Relaxed structures: Pm-3m NbRh3(100) on Fm-3m CaS(100)

1 cell of NbRh3(100) on 1 of CaS(100), with [001] along [011]; the film is strained by +4.1% and +4.1% in the plane and −3.9% along its normal. The learned potential PET-MAD placed the film on the substrate, for up to three pairs of terminations. DFT then relaxed up to 6 Å on each side of the interface, with the rest of the substrate held and the rest of the film rigid, and the same atoms of each slab alone.

The interface (7 Ca, 3 Nb, 9 Rh and 7 S atoms), relaxed in r2SCAN+rVV10:
26
Lattice="4.0193 0 0 0 4.0193 0 0 0 43.2" pbc="T T F"
S 2.013 2.008 7.234
Ca 0.003 4.017 7.316
Ca 2.012 2.009 10.075
S 0.001 4.019 10.109
Ca 0 0 12.932
S 2.01 2.01 12.932
S 0 0 15.774
Ca 2.01 2.01 15.774
Ca 0 0 18.616
S 2.01 2.01 18.616
S 0.001 0.004 21.445
Ca 2.011 2.014 21.45
Ca 0.003 0.009 24.283
S 2.012 2.019 24.297
Nb 2.011 2.022 26.863
Rh 0.005 0.019 26.976
Rh 2.014 0.018 28.682
Rh 0.004 2.028 28.681
Rh 0.004 0.018 30.578
Nb 2.012 2.026 30.598
Rh 2.014 0.018 32.392
Rh 0.003 2.028 32.392
Rh 0.003 0.016 34.259
Nb 2.013 2.028 34.33
Rh 2.014 0.018 35.972
Rh 0.005 2.023 35.972

The strained slab of Pm-3m NbRh3(100) alone (3 Nb and 9 Rh atoms), relaxed in r2SCAN+rVV10:
12
Lattice="4.0193 0 0 0 4.0193 0 0 0 22.4" pbc="T T F"
Rh 0.052 0.057 6.613
Nb 1.972 2.001 6.822
Rh 2.029 0.013 8.44
Rh 4.011 2.043 8.44
Rh 0.004 0.022 10.348
Nb 2.009 2.028 10.393
Rh 2.013 0.021 12.162
Rh 0.003 2.031 12.162
Rh 0.003 0.02 14.029
Nb 2.013 2.032 14.1
Rh 2.013 0.022 15.742
Rh 0.004 2.027 15.742

The interface (7 Ca, 3 Nb, 9 Rh and 7 S atoms), relaxed in r2SCAN+rVV10:
26
Lattice="4.0193 0 0 0 4.0193 0 0 0 43.2" pbc="T T F"
S 2.013 2.008 7.435
Ca 0.003 4.017 7.516
Ca 2.012 2.009 10.275
S 0.001 4.019 10.31
Ca 0 0 13.132
S 2.01 2.01 13.132
S 0 0 15.975
Ca 2.01 2.01 15.975
Ca 0 0 18.817
S 2.01 2.01 18.817
S 3.996 4.003 21.634
Ca 1.983 1.992 21.679
Ca 3.926 3.947 24.403
S 1.942 1.961 24.683
Rh 3.739 1.805 26.562
Rh 1.765 3.783 26.563
Rh 1.713 1.759 28.326
Nb 3.766 3.808 28.313
Rh 3.744 1.78 30.227
Rh 1.736 3.787 30.227
Nb 3.746 3.795 32.009
Rh 1.746 1.784 32.06
Rh 3.754 1.781 33.947
Rh 1.742 3.792 33.946
Nb 3.751 3.793 35.608
Rh 1.746 1.781 35.739

The strained slab of Pm-3m NbRh3(100) alone (3 Nb and 9 Rh atoms), relaxed in r2SCAN+rVV10:
12
Lattice="4.0193 0 0 0 4.0193 0 0 0 22.4" pbc="T T F"
Rh 3.718 1.762 6.631
Rh 1.708 3.771 6.631
Nb 3.717 3.772 8.256
Rh 1.708 1.762 8.361
Rh 3.719 1.762 10.255
Rh 1.707 3.771 10.255
Nb 3.713 3.772 12.011
Rh 1.712 1.761 12.062
Rh 3.72 1.758 13.949
Rh 1.708 3.769 13.948
Nb 3.718 3.77 15.61
Rh 1.712 1.758 15.741
